Relaxed structures: P2/c YTaO4(001) on F-43m GaP(110)

3 cells of YTaO4(001) on 4 of GaP(110), with [010] along [001]; the film is strained by +0.3% and +0.1% in the plane and −0.1% along its normal. The learned potential PET-MAD placed the film on the substrate, for up to three pairs of terminations. DFT then relaxed up to 6 Å on each side of the interface, with the rest of the substrate held and the rest of the film rigid, and the same atoms of each slab alone.

The interface (40 Ga, 84 O, 40 P, 21 Ta and 21 Y atoms), relaxed in r2SCAN+rVV10:
206
Lattice="0 5.4344 0 -15.3709 0 0 0 0 50.4" pbc="T T F"
P -11.534 1.202 6.611
P -7.692 1.202 6.611
P -3.849 1.202 6.611
P -0.006 1.202 6.611
Ga -13.455 2.338 7.211
Ga -9.613 2.338 7.211
Ga -5.77 2.338 7.211
Ga -1.927 2.338 7.211
Ga -11.529 0.001 8.66
Ga -7.686 0.001 8.66
Ga -3.843 0.001 8.66
Ga -0.001 0.001 8.66
P -13.452 4.078 8.746
P -9.609 4.078 8.746
P -5.766 4.078 8.746
P -1.924 4.078 8.746
P -11.529 1.336 10.637
P -7.686 1.336 10.637
P -3.843 1.336 10.637
P -0.001 1.336 10.637
Ga -13.448 2.704 10.675
Ga -9.606 2.704 10.675
Ga -5.763 2.704 10.675
Ga -1.92 2.704 10.675
Ga -11.528 0 12.573
Ga -7.685 0 12.573
Ga -3.843 0 12.573
Ga 0 0 12.573
P -13.45 4.076 12.573
P -9.607 4.076 12.573
P -5.764 4.076 12.573
P -1.921 4.076 12.573
P -11.528 1.359 14.495
P -7.685 1.359 14.495
P -3.843 1.359 14.495
P 0 1.359 14.495
Ga -13.45 2.717 14.495
Ga -9.607 2.717 14.495
Ga -5.764 2.717 14.495
Ga -1.921 2.717 14.495
Ga -11.528 0 16.416
Ga -7.685 0 16.416
Ga -3.843 0 16.416
Ga 0 0 16.416
P -13.45 4.076 16.416
P -9.607 4.076 16.416
P -5.764 4.076 16.416
P -1.921 4.076 16.416
P -11.528 1.359 18.338
P -7.685 1.359 18.338
P -3.843 1.359 18.338
P 0 1.359 18.338
Ga -13.45 2.717 18.338
Ga -9.607 2.717 18.338
Ga -5.764 2.717 18.338
Ga -1.921 2.717 18.338
P -5.758 4.096 20.248
Ga -7.699 5.4 20.195
Ga -3.833 0.024 20.276
P -9.616 4.047 20.278
P -13.442 4.061 20.257
P -1.934 4.059 20.282
Ga -11.516 5.424 20.262
Ga -0.017 5.419 20.271
P -7.687 1.414 22.05
Ga -13.424 2.608 22.118
P -11.488 1.286 22.234
P -3.877 1.44 22.188
P -0.02 1.354 22.197
Ga -9.613 2.708 22.238
Ga -5.793 2.764 22.183
Ga -1.924 2.748 22.266
Ga -7.667 5.184 23.577
Ga -15.305 5.217 23.936
Ga -3.951 5.314 23.9
P -13.465 3.834 24.038
Ga -11.509 5.13 23.997
P -1.99 4.139 24.137
P -5.837 3.989 24.191
P -9.47 3.959 24.264
O -11.576 0.28 25.821
O -14.919 0.179 25.851
O -4.119 0.186 25.876
O -6.634 1.778 26.096
O -1.59 2.102 26.181
O -11.529 2.923 26.2
Y -13.151 4.202 26.832
Y -7.892 3.514 26.86
Y -2.819 3.816 26.91
Ta -5.348 0.935 27.058
Ta -0.374 1.212 27.154
Ta -11.004 1.491 27.151
O -9.187 1.827 27.497
O -14.305 2.33 27.693
O -4.197 2.251 27.77
O -6.698 5.235 28.029
O -1.641 5.431 28.132
O -11.865 0.131 28.368
O -9.36 4.677 28.352
O -4.297 4.965 28.445
O -14.58 5.098 28.458
O -11.766 2.744 28.707
O -6.75 2.685 28.709
O -1.548 2.786 28.705
Y -8.198 1.041 29.496
Ta -5.636 4.015 29.526
Y -13.352 1.212 29.638
Y -3.087 1.163 29.589
Ta -10.676 4.081 29.571
Ta -0.482 4.123 29.55
O -9.551 2.795 30.349
O -4.45 2.846 30.38
O -14.707 2.902 30.38
O -6.966 4.762 30.752
O -1.839 4.787 30.794
O -9.689 0.002 30.942
O -12.051 4.75 30.884
O -14.832 0.026 30.991
O -4.598 0.002 30.972
O -12.226 1.956 31.402
O -7.102 1.956 31.402
O -1.979 1.956 31.402
Ta -11.056 0.738 32.205
Ta -5.933 0.738 32.205
Ta -0.809 0.738 32.205
Y -13.619 3.666 32.205
Y -8.496 3.666 32.205
Y -3.372 3.666 32.205
O -15.01 1.956 33.007
O -9.886 1.956 33.007
O -4.763 1.956 33.007
O -12.384 0.019 33.483
O -7.261 0.019 33.483
O -2.137 0.019 33.483
O -15.153 4.773 33.557
O -10.029 4.773 33.557
O -4.905 4.773 33.557
O -12.527 2.834 34.028
O -7.403 2.834 34.028
O -2.28 2.834 34.028
Y -13.921 1.126 34.834
Y -8.797 1.126 34.834
Y -3.674 1.126 34.834
Ta -11.36 4.053 34.831
Ta -6.237 4.053 34.831
Ta -1.113 4.053 34.831
O -15.312 2.837 35.633
O -10.189 2.837 35.633
O -5.065 2.837 35.633
O -12.687 4.774 36.109
O -7.564 4.774 36.109
O -2.44 4.774 36.109
O -10.332 0.018 36.184
O -5.208 0.018 36.184
O -0.085 0.018 36.184
O -12.829 1.956 36.657
O -7.706 1.956 36.657
O -2.582 1.956 36.657
Ta -11.66 0.738 37.46
Ta -6.536 0.738 37.46
Ta -1.412 0.738 37.46
Y -14.223 3.666 37.46
Y -9.099 3.666 37.46
Y -3.975 3.666 37.46
O -10.489 1.956 38.262
O -5.366 1.956 38.262
O -0.242 1.956 38.262
O -13 5.414 38.668
O -7.876 5.414 38.668
O -2.753 5.414 38.668
O -10.622 4.796 38.876
O -5.499 4.796 38.876
O -0.375 4.796 38.876
O -13.119 2.788 39.283
O -7.996 2.788 39.283
O -2.872 2.788 39.283
Y -14.518 1.105 40.106
Y -9.394 1.105 40.106
Y -4.271 1.105 40.106
Ta -11.972 4.01 40.088
Ta -6.848 4.01 40.088
Ta -1.725 4.01 40.088
O -10.792 2.802 40.924
O -5.668 2.802 40.924
O -0.544 2.802 40.924
O -13.308 4.841 41.185
O -8.185 4.841 41.185
O -3.061 4.841 41.185
O -10.844 5.362 41.653
O -5.72 5.362 41.653
O -0.596 5.362 41.653
O -13.486 2.026 41.988
O -8.363 2.026 41.988
O -3.239 2.026 41.988
Ta -12.167 0.89 42.741
Ta -7.044 0.89 42.741
Ta -1.92 0.89 42.741
Y -14.7 3.692 42.698
Y -9.576 3.692 42.698
Y -4.453 3.692 42.698
O -11.06 2.078 43.612
O -5.937 2.078 43.612
O -0.813 2.078 43.612
O -13.075 5.118 43.789
O -7.952 5.118 43.789
O -2.828 5.118 43.789

The strained slab of P2/c YTaO4(001) alone (84 O, 21 Ta and 21 Y atoms), relaxed in r2SCAN+rVV10:
126
Lattice="0 5.4344 0 -15.3709 0 0 0 0 32" pbc="T T F"
O -14.762 5.098 7.051
O -9.638 5.098 7.051
O -4.515 5.098 7.051
O -11.64 2.043 7.237
O -6.516 2.042 7.237
O -1.393 2.042 7.237
Ta -10.526 0.864 8.113
Ta -5.402 0.863 8.113
Ta -0.279 0.863 8.113
Y -13.117 3.669 8.126
Y -7.994 3.669 8.126
Y -2.87 3.669 8.126
O -14.328 2.014 8.844
O -9.204 2.014 8.845
O -4.08 2.014 8.845
O -11.859 5.337 9.201
O -6.736 5.337 9.201
O -1.612 5.337 9.201
O -14.52 4.837 9.643
O -9.396 4.836 9.643
O -4.272 4.837 9.643
O -11.897 2.776 9.903
O -6.773 2.776 9.903
O -1.65 2.776 9.903
Y -13.307 1.088 10.73
Y -8.183 1.088 10.73
Y -3.06 1.088 10.73
Ta -10.735 4.004 10.745
Ta -5.611 4.004 10.745
Ta -0.487 4.004 10.745
O -14.708 2.776 11.544
O -9.584 2.776 11.544
O -4.46 2.776 11.544
O -12.088 4.774 11.959
O -6.964 4.774 11.959
O -1.84 4.774 11.959
O -14.828 5.398 12.159
O -9.704 5.398 12.159
O -4.581 5.398 12.159
O -12.218 1.939 12.569
O -7.094 1.939 12.569
O -1.97 1.939 12.569
Ta -11.048 0.72 13.372
Ta -5.924 0.72 13.372
Ta -0.801 0.72 13.372
Y -13.611 3.648 13.371
Y -8.487 3.648 13.371
Y -3.364 3.648 13.371
O -15.002 1.938 14.174
O -9.878 1.938 14.174
O -4.754 1.938 14.174
O -12.376 0.002 14.65
O -7.252 0.002 14.65
O -2.128 0.002 14.65
O -15.144 4.755 14.724
O -10.021 4.755 14.724
O -4.897 4.755 14.724
O -12.518 2.816 15.195
O -7.395 2.816 15.195
O -2.271 2.816 15.195
Y -13.913 1.108 16.001
Y -8.789 1.108 16.001
Y -3.666 1.108 16.001
Ta -11.352 4.036 15.998
Ta -6.228 4.036 15.998
Ta -1.105 4.036 15.998
O -15.304 2.819 16.8
O -10.18 2.819 16.8
O -5.057 2.819 16.8
O -12.679 4.756 17.276
O -7.555 4.756 17.276
O -2.432 4.756 17.276
O -10.324 0 17.351
O -5.2 0 17.351
O -0.077 0 17.351
O -12.821 1.939 17.824
O -7.697 1.939 17.824
O -2.574 1.939 17.824
Ta -11.651 0.72 18.627
Ta -6.528 0.72 18.627
Ta -1.404 0.72 18.627
Y -14.214 3.648 18.627
Y -9.091 3.648 18.627
Y -3.967 3.648 18.627
O -10.481 1.938 19.429
O -5.358 1.938 19.429
O -0.234 1.938 19.429
O -12.992 5.396 19.835
O -7.868 5.396 19.835
O -2.744 5.396 19.835
O -10.614 4.778 20.044
O -5.49 4.778 20.044
O -0.367 4.778 20.044
O -13.111 2.77 20.45
O -7.987 2.77 20.45
O -2.864 2.77 20.45
Y -14.509 1.087 21.273
Y -9.386 1.087 21.273
Y -4.262 1.087 21.273
Ta -11.964 3.992 21.255
Ta -6.84 3.992 21.255
Ta -1.717 3.992 21.255
O -10.783 2.784 22.091
O -5.66 2.784 22.091
O -0.536 2.784 22.091
O -13.3 4.823 22.352
O -8.176 4.823 22.352
O -3.053 4.823 22.352
O -10.835 5.344 22.82
O -5.712 5.344 22.82
O -0.588 5.344 22.82
O -13.478 2.008 23.155
O -8.354 2.008 23.155
O -3.231 2.008 23.155
Ta -12.159 0.873 23.908
Ta -7.035 0.873 23.908
Ta -1.912 0.873 23.908
Y -14.692 3.674 23.865
Y -9.568 3.674 23.865
Y -4.444 3.674 23.865
O -11.052 2.06 24.779
O -5.928 2.06 24.779
O -0.805 2.06 24.779
O -13.067 5.1 24.956
O -7.943 5.1 24.956
O -2.82 5.1 24.956
